Relaxed structures from a DFT study of these cases:
- a 2-atom Sb cluster on α-cristobalite SiO2(101) with 4.9 F per nm²
- a single Sb adatom on α-cristobalite SiO2(101) with 4.9 F per nm²
- a 3-atom Sb cluster on α-cristobalite SiO2(101) with 4.9 F per nm²
- a 4-atom Sb cluster on α-cristobalite SiO2(101) with 4.9 F per nm²
- a 5-atom Sb cluster on α-cristobalite SiO2(101) with 4.9 F per nm²
- a 6-atom Sb cluster on α-cristobalite SiO2(101) with 4.9 F per nm²

They can include metastable forms and reference structures, such as a clean host or a free molecule. Learned potentials proposed many of the starting structures, and made any amorphous part.

A slab (F8H8O56Sb5Si32, net moment 1 μB), relaxed in rev-vdW-DF2 with the first 40 atoms held:
109
Lattice="12.8567 0 0 -2.0524 12.6918 0 0 0 26.7" pbc="T T F"
H 7.08 2.814 2
H 3.353 5.987 2
H -0.375 9.16 2
H 8.755 12.333 2
H 1.73 0.184 2.474
H 10.859 3.357 2.474
H 7.132 6.53 2.474
H 3.405 9.703 2.474
O 5.86 1.102 3.332
O 2.133 4.275 3.332
O 11.262 7.448 3.332
O 7.535 10.621 3.332
Si 6.589 2.542 3.355
Si 2.862 5.715 3.355
Si -0.866 8.888 3.355
Si 8.264 12.061 3.355
Si 2.254 0.294 3.843
O 9.267 0.518 3.774
Si 11.383 3.467 3.843
O 5.539 3.691 3.774
Si 7.656 6.64 3.843
O 1.812 6.864 3.774
Si 3.929 9.813 3.843
O 10.941 10.037 3.774
O 0 2.816 3.898
O 9.129 5.989 3.898
O 5.402 9.162 3.898
O 1.675 12.335 3.898
Si 5.232 0.017 4.345
O 2.383 1.84 4.29
Si 1.505 3.19 4.345
O 11.512 5.013 4.29
Si 10.634 6.363 4.345
O 7.785 8.186 4.29
Si 6.907 9.536 4.345
O 4.058 11.359 4.29
O 7.806 2.578 4.414
O 4.078 5.75 4.414
O 0.351 8.923 4.414
O 9.48 12.096 4.414
Si 9.105 1.715 4.866
O 10.416 2.674 4.893
Si 5.378 4.888 4.865
O 6.688 5.848 4.892
Si 1.65 8.061 4.865
O 2.961 9.02 4.892
Si 10.78 11.234 4.865
O -0.767 12.195 4.892
O 5.265 0.661 5.841
O 1.529 3.823 5.847
O 10.673 6.995 5.843
O 6.929 10.171 5.845
O 8.89 1.118 6.36
O 5.167 4.286 6.358
O 1.436 7.46 6.358
O 10.575 10.635 6.36
Si 4.681 0.378 7.329
O 0.206 2.104 7.333
Si 0.951 3.551 7.339
O 9.341 5.274 7.325
Si 10.083 6.722 7.329
O 5.606 8.452 7.334
Si 6.351 9.898 7.336
O 1.888 11.62 7.298
O 3.617 1.536 7.732
O -0.106 4.716 7.741
O 9.016 7.889 7.696
O 5.291 11.062 7.734
O 10.966 0.581 7.942
Si 9.497 1.269 7.865
O 7.245 3.757 7.947
Si 5.774 4.44 7.863
O 3.513 6.924 7.943
Si 2.045 7.614 7.861
Si -1.68 10.783 7.868
O -0.205 10.108 7.958
O 9.671 2.829 8.287
O 5.943 6.001 8.281
O 2.224 9.177 8.273
Si 1.316 10.514 8.337
O -1.516 12.346 8.289
O 5.877 0.425 8.427
Si 12.479 0.988 8.353
O 2.156 3.598 8.429
Si 8.759 4.165 8.354
O 11.279 6.777 8.427
Si 5.026 7.333 8.354
O 7.556 9.949 8.423
Si 3.463 2.728 8.829
Si -0.267 5.912 8.833
Si 8.86 9.066 8.808
Si 5.134 12.252 8.832
O 8.497 0.508 8.887
O 4.774 3.675 8.882
O 1.044 6.859 8.886
O 10.173 10.006 8.872
F 12.528 1.578 9.826
F 8.811 4.761 9.823
F 5.072 7.913 9.829
F 1.406 11.13 9.798
F 8.628 8.402 10.223
F 3.251 2.11 10.268
F -0.48 5.301 10.275
F 4.919 11.636 10.271
Sb -0.337 9.016 12.194
Sb -1.191 11.636 12.18
Sb 8.95 11.896 12.469
Sb 10.455 7.735 13.342
Sb 8.316 9.526 13.58

A slab (F8H8O56Sb5Si32, net moment 1 μB), relaxed in PBEsol with the first 40 atoms held:
109
Lattice="12.8567 0 0 -2.0524 12.6918 0 0 0 26.7" pbc="T T F"
H 7.08 2.814 2
H 3.353 5.987 2
H -0.375 9.16 2
H 8.755 12.333 2
H 1.73 0.184 2.474
H 10.859 3.357 2.474
H 7.132 6.53 2.474
H 3.405 9.703 2.474
O 5.86 1.102 3.332
O 2.133 4.275 3.332
O 11.262 7.448 3.332
O 7.535 10.621 3.332
Si 6.589 2.542 3.355
Si 2.862 5.715 3.355
Si -0.866 8.888 3.355
Si 8.264 12.061 3.355
Si 2.254 0.294 3.843
O 9.267 0.518 3.774
Si 11.383 3.467 3.843
O 5.539 3.691 3.774
Si 7.656 6.64 3.843
O 1.812 6.864 3.774
Si 3.929 9.813 3.843
O 10.941 10.037 3.774
O 0 2.816 3.898
O 9.129 5.989 3.898
O 5.402 9.162 3.898
O 1.675 12.335 3.898
Si 5.232 0.017 4.345
O 2.383 1.84 4.29
Si 1.505 3.19 4.345
O 11.512 5.013 4.29
Si 10.634 6.363 4.345
O 7.785 8.186 4.29
Si 6.907 9.536 4.345
O 4.058 11.359 4.29
O 7.806 2.578 4.414
O 4.078 5.75 4.414
O 0.351 8.923 4.414
O 9.48 12.096 4.414
Si 9.107 1.718 4.859
O 10.414 2.676 4.881
Si 5.379 4.891 4.857
O 6.686 5.848 4.882
Si 1.652 8.064 4.858
O 2.959 9.021 4.882
Si 10.781 11.237 4.859
O -0.768 12.194 4.882
O 5.258 0.64 5.846
O 1.54 3.814 5.846
O 10.667 6.988 5.844
O 6.938 10.16 5.845
O 8.908 1.136 6.358
O 5.17 4.303 6.35
O 1.447 7.474 6.353
O 10.576 10.652 6.356
Si 4.705 0.377 7.347
O 0.231 2.116 7.349
Si 0.987 3.55 7.345
Si 10.114 6.728 7.345
Si 6.384 9.899 7.345
O 9.361 5.293 7.357
O 5.623 8.468 7.356
O 1.895 11.637 7.357
O -0.059 4.719 7.75
O 9.071 7.898 7.744
O 5.34 11.07 7.744
O 3.662 1.546 7.756
Si 5.787 4.464 7.845
O 10.982 0.616 7.94
Si 9.513 1.293 7.861
O 7.255 3.782 7.915
O 3.526 6.951 7.926
Si 2.059 7.633 7.851
O -0.204 10.123 7.931
Si -1.672 10.806 7.857
O 9.673 2.849 8.287
O 5.951 6.02 8.268
O 2.22 9.189 8.274
O -1.507 12.362 8.28
O 5.916 0.424 8.42
Si 12.493 1.001 8.357
O 2.193 3.597 8.425
Si 8.758 4.177 8.358
O 11.326 6.775 8.417
Si 5.033 7.345 8.357
O 7.593 9.943 8.42
Si 1.303 10.516 8.359
Si 3.506 2.746 8.835
Si -0.224 5.916 8.829
Si 8.901 9.089 8.833
Si 5.174 12.261 8.83
O 8.52 0.53 8.88
O 4.802 3.706 8.875
O 1.076 6.87 8.882
O 10.202 10.042 8.887
F 12.549 1.576 9.83
F 8.772 4.747 9.832
F 5.065 7.894 9.837
F 1.339 11.069 9.838
F 3.313 2.164 10.286
F -0.438 5.324 10.273
F 8.689 8.475 10.268
F 4.956 11.653 10.266
Sb 8.52 12.38 12.258
Sb 7.518 2.308 12.448
Sb 10.377 2.496 12.464
Sb 6.059 12.466 13.636
Sb 8.872 2.236 14.889

A slab (F8H8O56Sb5Si32, net moment 1 μB), relaxed in rev-vdW-DF2 with the first 40 atoms held:
109
Lattice="12.8567 0 0 -2.0524 12.6918 0 0 0 26.7" pbc="T T F"
H 7.08 2.814 2
H 3.353 5.987 2
H -0.375 9.16 2
H 8.755 12.333 2
H 1.73 0.184 2.474
H 10.859 3.357 2.474
H 7.132 6.53 2.474
H 3.405 9.703 2.474
O 5.86 1.102 3.332
O 2.133 4.275 3.332
O 11.262 7.448 3.332
O 7.535 10.621 3.332
Si 6.589 2.542 3.355
Si 2.862 5.715 3.355
Si -0.866 8.888 3.355
Si 8.264 12.061 3.355
Si 2.254 0.294 3.843
O 9.267 0.518 3.774
Si 11.383 3.467 3.843
O 5.539 3.691 3.774
Si 7.656 6.64 3.843
O 1.812 6.864 3.774
Si 3.929 9.813 3.843
O 10.941 10.037 3.774
O 0 2.816 3.898
O 9.129 5.989 3.898
O 5.402 9.162 3.898
O 1.675 12.335 3.898
Si 5.232 0.017 4.345
O 2.383 1.84 4.29
Si 1.505 3.19 4.345
O 11.512 5.013 4.29
Si 10.634 6.363 4.345
O 7.785 8.186 4.29
Si 6.907 9.536 4.345
O 4.058 11.359 4.29
O 7.806 2.578 4.414
O 4.078 5.75 4.414
O 0.351 8.923 4.414
O 9.48 12.096 4.414
Si 9.106 1.715 4.867
O 10.416 2.675 4.891
Si 5.377 4.888 4.864
O 6.688 5.847 4.892
Si 1.65 8.061 4.864
O 2.961 9.02 4.891
Si 10.779 11.233 4.865
O -0.767 12.193 4.892
O 5.257 0.649 5.847
O 1.537 3.824 5.846
O 10.663 7.003 5.844
O 6.944 10.166 5.845
O 8.901 1.121 6.363
O 5.156 4.287 6.356
O 1.435 7.458 6.356
O 10.562 10.63 6.356
Si 4.671 0.376 7.336
O 0.202 2.102 7.312
Si 0.952 3.546 7.335
O 9.329 5.276 7.3
Si 10.075 6.723 7.332
O 5.594 8.455 7.322
Si 6.351 9.896 7.331
O 1.864 11.626 7.323
O 3.619 1.547 7.733
O -0.106 4.712 7.732
O 9.018 7.886 7.736
O 5.295 11.071 7.702
Si 9.494 1.275 7.875
O 7.235 3.755 7.931
Si 5.766 4.444 7.858
O 3.508 6.925 7.947
Si 2.04 7.615 7.861
O -0.221 10.093 7.943
Si -1.69 10.782 7.861
O 10.965 0.594 7.973
Si 12.489 0.99 8.347
O 9.661 2.839 8.292
Si 8.746 4.173 8.338
O 5.941 6.007 8.271
Si 5.023 7.337 8.347
O 2.213 9.178 8.272
Si 1.292 10.507 8.347
O -1.513 12.346 8.27
O 5.867 0.416 8.434
O 2.147 3.59 8.436
O 11.271 6.758 8.431
O 7.542 9.937 8.433
Si 3.464 2.733 8.835
Si -0.269 5.902 8.829
Si 8.856 9.077 8.836
Si 5.13 12.243 8.817
O 8.482 0.511 8.88
O 4.769 3.689 8.886
O 1.035 6.859 8.881
O 10.166 10.025 8.884
F 12.588 1.593 9.813
F 8.787 4.803 9.794
F 5.075 7.919 9.82
F 1.341 11.09 9.82
F 4.915 11.581 10.237
F 3.268 2.118 10.277
F -0.47 5.286 10.27
F 8.649 8.454 10.273
Sb 7.371 2.361 12.237
Sb 8.409 12.364 12.156
Sb 10.269 2.518 12.276
Sb 5.891 12.514 13.5
Sb 8.726 2.33 14.714

A slab (F8H8O56Sb6Si32), relaxed in r2SCAN+rVV10 with the first 40 atoms held:
110
Lattice="12.8567 0 0 -2.0524 12.6918 0 0 0 26.7" pbc="T T F"
H 7.08 2.814 2
H 3.353 5.987 2
H -0.375 9.16 2
H 8.755 12.333 2
H 1.73 0.184 2.474
H 10.859 3.357 2.474
H 7.132 6.53 2.474
H 3.405 9.703 2.474
O 5.86 1.102 3.332
O 2.133 4.275 3.332
O 11.262 7.448 3.332
O 7.535 10.621 3.332
Si 6.589 2.542 3.355
Si 2.862 5.715 3.355
Si -0.866 8.888 3.355
Si 8.264 12.061 3.355
Si 2.254 0.294 3.843
O 9.267 0.518 3.774
Si 11.383 3.467 3.843
O 5.539 3.691 3.774
Si 7.656 6.64 3.843
O 1.812 6.864 3.774
Si 3.929 9.813 3.843
O 10.941 10.037 3.774
O 0 2.816 3.898
O 9.129 5.989 3.898
O 5.402 9.162 3.898
O 1.675 12.335 3.898
Si 5.232 0.017 4.345
O 2.383 1.84 4.29
Si 1.505 3.19 4.345
O 11.512 5.013 4.29
Si 10.634 6.363 4.345
O 7.785 8.186 4.29
Si 6.907 9.536 4.345
O 4.058 11.359 4.29
O 7.806 2.578 4.414
O 4.078 5.75 4.414
O 0.351 8.923 4.414
O 9.48 12.096 4.414
Si 9.104 1.718 4.848
Si 5.376 4.891 4.847
Si 1.649 8.064 4.847
Si 10.779 11.238 4.848
O 10.408 2.674 4.867
O 6.681 5.847 4.867
O 2.954 9.02 4.867
O -0.774 12.193 4.867
O 5.261 0.658 5.829
O 1.549 3.833 5.826
O 10.66 6.988 5.837
O 6.934 10.166 5.833
O 8.901 1.126 6.335
O 5.171 4.296 6.332
O 1.443 7.475 6.334
O 10.581 10.643 6.334
Si 4.696 0.375 7.313
O 0.217 2.119 7.26
Si 0.968 3.551 7.303
O 9.342 5.294 7.33
Si 10.1 6.721 7.327
O 5.633 8.46 7.328
Si 6.372 9.897 7.322
O 1.907 11.628 7.288
O 3.644 1.527 7.724
O -0.074 4.714 7.698
O 9.067 7.893 7.728
O 5.328 11.059 7.722
Si 9.499 1.286 7.83
Si 5.77 4.451 7.826
Si 2.048 7.627 7.827
Si -1.675 10.812 7.828
O 10.971 0.628 7.907
O 7.239 3.789 7.905
O 3.519 6.968 7.897
O -0.205 10.154 7.916
O 9.645 2.842 8.239
O 5.918 6.005 8.239
O 2.193 9.182 8.241
O -1.53 12.374 8.214
Si 12.487 1.016 8.278
Si 8.746 4.173 8.321
Si 5.028 7.342 8.316
Si 1.312 10.524 8.3
O 5.903 0.417 8.381
O 2.166 3.571 8.384
O 11.312 6.75 8.393
O 7.587 9.947 8.383
O 8.508 0.515 8.836
Si 3.478 2.73 8.79
O 4.775 3.679 8.831
Si -0.234 5.899 8.786
O 1.064 6.847 8.834
Si 8.892 9.097 8.791
O 10.19 10.043 8.838
Si 5.157 12.259 8.79
F 12.575 1.633 9.724
F 1.395 11.135 9.75
F 8.788 4.735 9.788
F 5.069 7.904 9.784
F 3.271 2.133 10.225
F -0.428 5.255 10.202
F 8.664 8.492 10.222
F 4.931 11.657 10.219
Sb -1.31 11.736 12.041
Sb -1.211 7.987 12.312
Sb 7.816 12.017 12.425
Sb 0.741 9.74 12.761
Sb 11.735 1.158 12.927
Sb 9.861 10.094 13.322

A slab (F8H8O56Sb6Si32), relaxed in r2SCAN+rVV10 with the first 40 atoms held:
110
Lattice="12.8567 0 0 -2.0524 12.6918 0 0 0 26.7" pbc="T T F"
H 7.08 2.814 2
H 3.353 5.987 2
H -0.375 9.16 2
H 8.755 12.333 2
H 1.73 0.184 2.474
H 10.859 3.357 2.474
H 7.132 6.53 2.474
H 3.405 9.703 2.474
O 5.86 1.102 3.332
O 2.133 4.275 3.332
O 11.262 7.448 3.332
O 7.535 10.621 3.332
Si 6.589 2.542 3.355
Si 2.862 5.715 3.355
Si -0.866 8.888 3.355
Si 8.264 12.061 3.355
Si 2.254 0.294 3.843
O 9.267 0.518 3.774
Si 11.383 3.467 3.843
O 5.539 3.691 3.774
Si 7.656 6.64 3.843
O 1.812 6.864 3.774
Si 3.929 9.813 3.843
O 10.941 10.037 3.774
O 0 2.816 3.898
O 9.129 5.989 3.898
O 5.402 9.162 3.898
O 1.675 12.335 3.898
Si 5.232 0.017 4.345
O 2.383 1.84 4.29
Si 1.505 3.19 4.345
O 11.512 5.013 4.29
Si 10.634 6.363 4.345
O 7.785 8.186 4.29
Si 6.907 9.536 4.345
O 4.058 11.359 4.29
O 7.806 2.578 4.414
O 4.078 5.75 4.414
O 0.351 8.923 4.414
O 9.48 12.096 4.414
Si 9.103 1.718 4.845
Si 5.377 4.892 4.848
Si 1.649 8.065 4.847
Si 10.777 11.237 4.845
O 10.408 2.673 4.867
O 6.681 5.847 4.865
O 2.953 9.02 4.865
O -0.775 12.191 4.866
O 5.26 0.646 5.834
O 1.535 3.815 5.834
O 10.664 6.993 5.834
O 6.942 10.175 5.829
O 8.896 1.117 6.326
O 5.182 4.307 6.338
O 1.453 7.478 6.336
O 10.566 10.643 6.329
Si 4.699 0.361 7.319
O 0.232 2.099 7.314
Si 0.972 3.535 7.319
O 9.368 5.267 7.298
Si 10.105 6.706 7.319
O 5.643 8.437 7.265
Si 6.377 9.878 7.31
O 1.9 11.619 7.3
O 3.654 1.518 7.733
O -0.076 4.692 7.721
O 9.055 7.856 7.737
O 5.325 11.025 7.733
Si 9.503 1.263 7.817
Si 5.781 4.454 7.835
Si 2.051 7.629 7.833
Si -1.684 10.788 7.82
O 10.975 0.605 7.886
O 7.253 3.798 7.913
O 3.525 6.98 7.91
O -0.214 10.126 7.882
O 9.65 2.817 8.231
O -1.535 12.341 8.241
Si 12.482 0.984 8.306
Si 8.771 4.159 8.303
O 5.917 6.007 8.26
Si 5.041 7.353 8.296
O 2.184 9.182 8.258
Si 1.289 10.516 8.303
O 5.909 0.388 8.386
O 2.183 3.574 8.384
O 11.313 6.74 8.388
O 7.581 9.907 8.383
O 8.518 0.486 8.825
Si 3.489 2.726 8.792
O 4.792 3.665 8.829
Si -0.235 5.893 8.789
O 1.063 6.838 8.827
Si 8.89 9.065 8.796
O 10.187 10.013 8.829
Si 5.165 12.233 8.793
F 5.124 7.992 9.732
F 12.516 1.556 9.77
F 8.855 4.736 9.764
F 1.31 11.121 9.754
F 3.275 2.135 10.229
F -0.434 5.285 10.221
F 8.683 8.482 10.236
F 4.964 11.646 10.232
Sb 3.282 5.693 11.844
Sb 6.994 5.804 12.473
Sb 2.763 9.37 12.463
Sb 5.339 3.723 12.655
Sb 0.992 7.386 12.65
Sb 4.689 7.364 13.399

A slab (F8H8O56Sb6Si32), relaxed in r2SCAN+rVV10 with the first 40 atoms held:
110
Lattice="12.8567 0 0 -2.0524 12.6918 0 0 0 26.7" pbc="T T F"
H 7.08 2.814 2
H 3.353 5.987 2
H -0.375 9.16 2
H 8.755 12.333 2
H 1.73 0.184 2.474
H 10.859 3.357 2.474
H 7.132 6.53 2.474
H 3.405 9.703 2.474
O 5.86 1.102 3.332
O 2.133 4.275 3.332
O 11.262 7.448 3.332
O 7.535 10.621 3.332
Si 6.589 2.542 3.355
Si 2.862 5.715 3.355
Si -0.866 8.888 3.355
Si 8.264 12.061 3.355
Si 2.254 0.294 3.843
O 9.267 0.518 3.774
Si 11.383 3.467 3.843
O 5.539 3.691 3.774
Si 7.656 6.64 3.843
O 1.812 6.864 3.774
Si 3.929 9.813 3.843
O 10.941 10.037 3.774
O 0 2.816 3.898
O 9.129 5.989 3.898
O 5.402 9.162 3.898
O 1.675 12.335 3.898
Si 5.232 0.017 4.345
O 2.383 1.84 4.29
Si 1.505 3.19 4.345
O 11.512 5.013 4.29
Si 10.634 6.363 4.345
O 7.785 8.186 4.29
Si 6.907 9.536 4.345
O 4.058 11.359 4.29
O 7.806 2.578 4.414
O 4.078 5.75 4.414
O 0.351 8.923 4.414
O 9.48 12.096 4.414
Si 9.103 1.719 4.845
Si 5.376 4.892 4.846
Si 1.649 8.065 4.847
Si 10.778 11.238 4.846
O 10.408 2.673 4.866
O 6.681 5.845 4.866
O 2.953 9.019 4.865
O -0.775 12.193 4.865
O 5.273 0.653 5.829
O 1.53 3.811 5.838
O 10.661 6.987 5.836
O 6.937 10.175 5.829
O 8.896 1.124 6.329
O 5.169 4.305 6.333
O 1.453 7.476 6.336
O 10.579 10.646 6.332
Si 4.686 0.366 7.302
O 0.204 2.12 7.327
Si 0.968 3.544 7.326
O 9.36 5.279 7.325
Si 10.099 6.716 7.323
O 5.632 8.437 7.263
Si 6.363 9.88 7.306
O 1.879 11.627 7.258
O 3.645 1.529 7.699
O -0.064 4.717 7.73
O 9.052 7.875 7.725
O 5.309 11.028 7.722
Si 9.488 1.272 7.826
Si 5.768 4.45 7.829
Si 2.047 7.641 7.833
Si -1.69 10.804 7.831
O 10.958 0.613 7.909
O 7.242 3.796 7.899
O 3.517 6.983 7.925
O -0.22 10.145 7.924
O 9.633 2.824 8.248
O 2.187 9.198 8.237
O -1.545 12.359 8.242
Si 12.466 0.999 8.319
Si 8.75 4.166 8.316
O 5.907 6.003 8.255
Si 5.037 7.352 8.297
Si 1.297 10.535 8.291
O 5.881 0.379 8.387
O 2.177 3.567 8.395
O 11.309 6.759 8.39
O 7.562 9.913 8.383
O 8.491 0.494 8.822
Si 3.486 2.714 8.788
O 4.788 3.655 8.828
Si -0.237 5.917 8.796
O 1.056 6.87 8.839
Si 8.876 9.076 8.791
O 10.165 10.036 8.828
Si 5.144 12.232 8.787
F 5.131 7.99 9.733
F 1.388 11.162 9.731
F 12.507 1.564 9.785
F 8.793 4.733 9.782
F 3.288 2.074 10.204
F -0.446 5.313 10.229
F 8.663 8.479 10.224
F 4.948 11.64 10.226
Sb 3.196 5.288 11.914
Sb -0.976 8.986 12.014
Sb 2.787 9.005 12.286
Sb 1.055 7.044 12.893
Sb 4.809 7.027 13.136
Sb 0.605 10.759 13.229

A slab (F8H8O56Sb6Si32), relaxed in r2SCAN+rVV10 with the first 40 atoms held:
110
Lattice="12.8567 0 0 -2.0524 12.6918 0 0 0 26.7" pbc="T T F"
H 7.08 2.814 2
H 3.353 5.987 2
H -0.375 9.16 2
H 8.755 12.333 2
H 1.73 0.184 2.474
H 10.859 3.357 2.474
H 7.132 6.53 2.474
H 3.405 9.703 2.474
O 5.86 1.102 3.332
O 2.133 4.275 3.332
O 11.262 7.448 3.332
O 7.535 10.621 3.332
Si 6.589 2.542 3.355
Si 2.862 5.715 3.355
Si -0.866 8.888 3.355
Si 8.264 12.061 3.355
Si 2.254 0.294 3.843
O 9.267 0.518 3.774
Si 11.383 3.467 3.843
O 5.539 3.691 3.774
Si 7.656 6.64 3.843
O 1.812 6.864 3.774
Si 3.929 9.813 3.843
O 10.941 10.037 3.774
O 0 2.816 3.898
O 9.129 5.989 3.898
O 5.402 9.162 3.898
O 1.675 12.335 3.898
Si 5.232 0.017 4.345
O 2.383 1.84 4.29
Si 1.505 3.19 4.345
O 11.512 5.013 4.29
Si 10.634 6.363 4.345
O 7.785 8.186 4.29
Si 6.907 9.536 4.345
O 4.058 11.359 4.29
O 7.806 2.578 4.414
O 4.078 5.75 4.414
O 0.351 8.923 4.414
O 9.48 12.096 4.414
Si 9.104 1.719 4.845
Si 5.376 4.891 4.846
Si 1.649 8.064 4.846
Si 10.778 11.237 4.847
O 10.408 2.674 4.866
O 6.68 5.846 4.866
O 2.953 9.02 4.866
O -0.774 12.192 4.866
O 5.258 0.645 5.834
O 1.544 3.835 5.826
O 10.667 6.989 5.834
O 6.931 10.164 5.835
O 8.907 1.127 6.333
O 5.175 4.296 6.332
O 1.443 7.47 6.33
O 10.575 10.649 6.334
O 0.245 2.09 7.246
Si 4.708 0.365 7.324
Si 0.975 3.533 7.304
O 9.352 5.28 7.309
Si 10.104 6.711 7.319
O 5.633 8.449 7.318
Si 6.381 9.882 7.326
O 1.927 11.615 7.325
O 3.656 1.514 7.739
O -0.081 4.676 7.728
O 9.066 7.875 7.724
O 5.337 11.039 7.746
Si 9.514 1.286 7.823
Si 5.776 4.446 7.826
Si 2.049 7.612 7.823
Si -1.672 10.796 7.826
O 10.986 0.63 7.902
O 7.245 3.785 7.905
O 3.521 6.955 7.889
O -0.199 10.14 7.888
O 9.651 2.838 8.242
O 5.921 5.999 8.243
O -1.527 12.351 8.242
Si 12.504 1.004 8.277
Si 8.754 4.171 8.313
Si 5.028 7.334 8.31
O 2.191 9.163 8.251
Si 1.308 10.504 8.315
O 5.927 0.414 8.38
O 2.175 3.561 8.381
O 11.315 6.736 8.386
O 7.596 9.915 8.384
O 8.531 0.502 8.829
Si 3.486 2.724 8.796
O 4.783 3.674 8.831
Si -0.237 5.884 8.791
O 1.066 6.825 8.825
Si 8.904 9.072 8.798
O 10.208 10.011 8.834
Si 5.174 12.254 8.796
F -0.265 1.651 9.71
F 8.8 4.756 9.771
F 5.061 7.903 9.774
F 1.344 11.073 9.78
F 3.276 2.142 10.236
F -0.439 5.295 10.229
F 8.707 8.451 10.224
F 4.962 11.686 10.242
Sb 8.199 11.716 11.721
Sb 9.297 1.719 12.143
Sb 10.831 12.495 12.527
Sb 11.922 2.509 12.943
Sb 8.966 11.531 14.462
Sb 10.066 1.543 14.89

A slab (F8H8O56Sb6Si32), relaxed in r2SCAN+rVV10 with the first 40 atoms held:
110
Lattice="12.8567 0 0 -2.0524 12.6918 0 0 0 26.7" pbc="T T F"
H 7.08 2.814 2
H 3.353 5.987 2
H -0.375 9.16 2
H 8.755 12.333 2
H 1.73 0.184 2.474
H 10.859 3.357 2.474
H 7.132 6.53 2.474
H 3.405 9.703 2.474
O 5.86 1.102 3.332
O 2.133 4.275 3.332
O 11.262 7.448 3.332
O 7.535 10.621 3.332
Si 6.589 2.542 3.355
Si 2.862 5.715 3.355
Si -0.866 8.888 3.355
Si 8.264 12.061 3.355
Si 2.254 0.294 3.843
O 9.267 0.518 3.774
Si 11.383 3.467 3.843
O 5.539 3.691 3.774
Si 7.656 6.64 3.843
O 1.812 6.864 3.774
Si 3.929 9.813 3.843
O 10.941 10.037 3.774
O 0 2.816 3.898
O 9.129 5.989 3.898
O 5.402 9.162 3.898
O 1.675 12.335 3.898
Si 5.232 0.017 4.345
O 2.383 1.84 4.29
Si 1.505 3.19 4.345
O 11.512 5.013 4.29
Si 10.634 6.363 4.345
O 7.785 8.186 4.29
Si 6.907 9.536 4.345
O 4.058 11.359 4.29
O 7.806 2.578 4.414
O 4.078 5.75 4.414
O 0.351 8.923 4.414
O 9.48 12.096 4.414
Si 9.104 1.719 4.846
Si 5.376 4.891 4.846
Si 1.649 8.065 4.846
Si 10.779 11.238 4.846
O 10.408 2.673 4.866
O 6.68 5.846 4.866
O 2.953 9.019 4.866
O -0.774 12.192 4.865
O 5.261 0.645 5.834
O 1.546 3.835 5.827
O 10.664 6.986 5.836
O 6.929 10.161 5.836
O 8.903 1.128 6.333
O 5.173 4.295 6.33
O 1.442 7.471 6.33
O 10.578 10.644 6.331
O 0.235 2.081 7.224
Si 4.708 0.354 7.321
Si 0.968 3.522 7.3
O 9.347 5.27 7.301
Si 10.1 6.701 7.321
O 5.631 8.444 7.316
Si 6.381 9.877 7.326
O 1.934 11.6 7.309
O 3.651 1.497 7.739
O -0.086 4.664 7.728
O 9.059 7.858 7.735
O 5.341 11.036 7.75
Si 9.507 1.283 7.826
Si 5.768 4.441 7.827
Si 2.045 7.606 7.824
Si -1.67 10.792 7.823
O 10.978 0.626 7.901
O 7.238 3.78 7.908
O 3.518 6.95 7.888
O -0.197 10.14 7.891
O 9.646 2.835 8.248
O 5.914 5.993 8.249
O -1.532 12.349 8.233
Si 12.499 1 8.264
Si 8.748 4.167 8.311
Si 5.024 7.331 8.31
O 2.187 9.155 8.259
Si 1.313 10.502 8.312
O 5.921 0.402 8.383
O 2.163 3.537 8.384
O 11.311 6.72 8.387
O 7.597 9.906 8.382
O 8.522 0.508 8.835
Si 3.479 2.707 8.795
O 4.772 3.663 8.825
Si -0.24 5.87 8.792
O 1.063 6.813 8.821
Si 8.904 9.065 8.799
O 10.212 9.997 8.823
Si 5.173 12.248 8.802
F -0.261 1.659 9.69
F 8.794 4.753 9.768
F 5.057 7.905 9.772
F 1.359 11.089 9.769
F 3.277 2.125 10.237
F -0.439 5.282 10.23
F 8.71 8.466 10.235
F 4.96 11.679 10.246
Sb 8.375 11.86 11.617
Sb -1.696 12.044 12.247
Sb 10.053 1.929 12.406
Sb -0.034 2.107 13.064
Sb 9.293 11.191 14.231
Sb 10.942 1.253 15.04
